Relaxed structures: Si0.90625Sn0.09375/Si0.5625Ge0.4375 on Si0.75Ge0.25(001)

Each layer is strained to the substrate's lattice, and an alloy is one quasirandom cell.

A superlattice of the two layers (Ge19Si74Sn3), relaxed in r2SCAN:
96
Lattice="7.7584 0 0 0 7.7584 0 0 0 33.3407" pbc="T T T"
Si 3.895 0.013 0.728
Si 3.89 3.86 0.731
Si 7.748 3.876 0.723
Si 7.742 7.756 0.721
Si 1.942 0.006 2.033
Si 1.942 3.865 2.072
Si 5.817 3.881 2.109
Si 5.817 7.748 2.111
Si 1.948 1.907 3.415
Si 1.942 5.842 3.38
Si 5.812 1.935 3.469
Si 5.816 5.814 3.488
Si 0.028 1.911 4.776
Si 3.853 1.912 4.824
Si 0.055 5.833 4.785
Si 3.823 5.833 4.794
Si 0.142 3.86 6.072
Si 3.733 3.887 6.117
Si 0.031 0.006 6.177
Si 3.854 7.734 6.221
Sn 5.838 3.958 7.505
Si 5.845 7.685 7.509
Si 1.919 0.018 7.617
Si 1.913 3.853 7.605
Si 1.829 5.815 8.924
Si 1.931 1.938 9.049
Si 5.951 5.942 9.026
Sn 5.806 1.834 9.163
Si 0.039 5.847 10.452
Sn 3.862 5.839 10.451
Si 0.139 1.933 10.569
Si 3.724 1.927 10.586
Si 0.028 3.907 11.862
Si 0.057 7.747 11.891
Si 3.827 0.089 12.002
Si 3.851 3.797 11.972
Si 5.842 0.026 13.238
Si 5.841 3.86 13.248
Si 1.915 3.894 13.308
Si 1.916 7.751 13.338
Si 5.848 1.936 14.637
Si 5.82 5.827 14.59
Si 1.911 1.943 14.66
Si 1.935 5.822 14.676
Si 3.882 1.92 15.977
Si 7.755 1.92 16.023
Si 3.899 5.843 15.984
Si 7.736 5.843 15.992
Si 3.889 0.001 17.364
Ge 0.008 3.887 17.382
Ge 3.87 3.882 17.368
Si 7.747 7.754 17.379
Si 5.817 0.006 18.749
Si 1.941 7.735 18.715
Si 1.941 3.905 18.778
Ge 5.817 3.874 18.832
Ge 1.941 1.923 20.133
Si 1.921 5.838 20.119
Si 5.837 5.869 20.147
Si 5.817 1.889 20.179
Si 3.893 1.899 21.537
Si 7.745 1.9 21.532
Si 0.003 5.859 21.5
Ge 3.876 5.861 21.518
Si 3.858 0.023 22.942
Ge 3.888 3.855 22.914
Ge 7.751 3.887 22.878
Si 0.022 7.751 22.908
Ge 5.828 0.004 24.317
Ge 1.931 3.897 24.346
Si 1.931 7.741 24.289
Ge 5.83 3.874 24.377
Ge 1.908 1.89 25.732
Si 5.82 5.838 25.732
Si 1.938 5.865 25.702
Si 5.848 1.919 25.762
Si 7.741 1.898 27.148
Ge 0.005 5.863 27.117
Ge 3.874 5.864 27.117
Ge 3.896 1.897 27.15
Ge 0.025 3.858 28.515
Ge 3.852 3.889 28.546
Si 7.752 0.021 28.56
Si 3.884 7.749 28.588
Si 5.827 -0.001 29.94
Si 1.928 3.895 29.949
Si 1.93 7.742 29.917
Ge 5.828 3.878 29.961
Ge 1.939 1.933 31.331
Si 5.82 1.912 31.333
Si 1.907 5.824 31.298
Si 5.851 5.843 31.316
Si 3.911 1.934 32.711
Si 7.727 1.933 32.713
Ge 3.881 5.819 32.679
Si 7.756 5.821 32.698
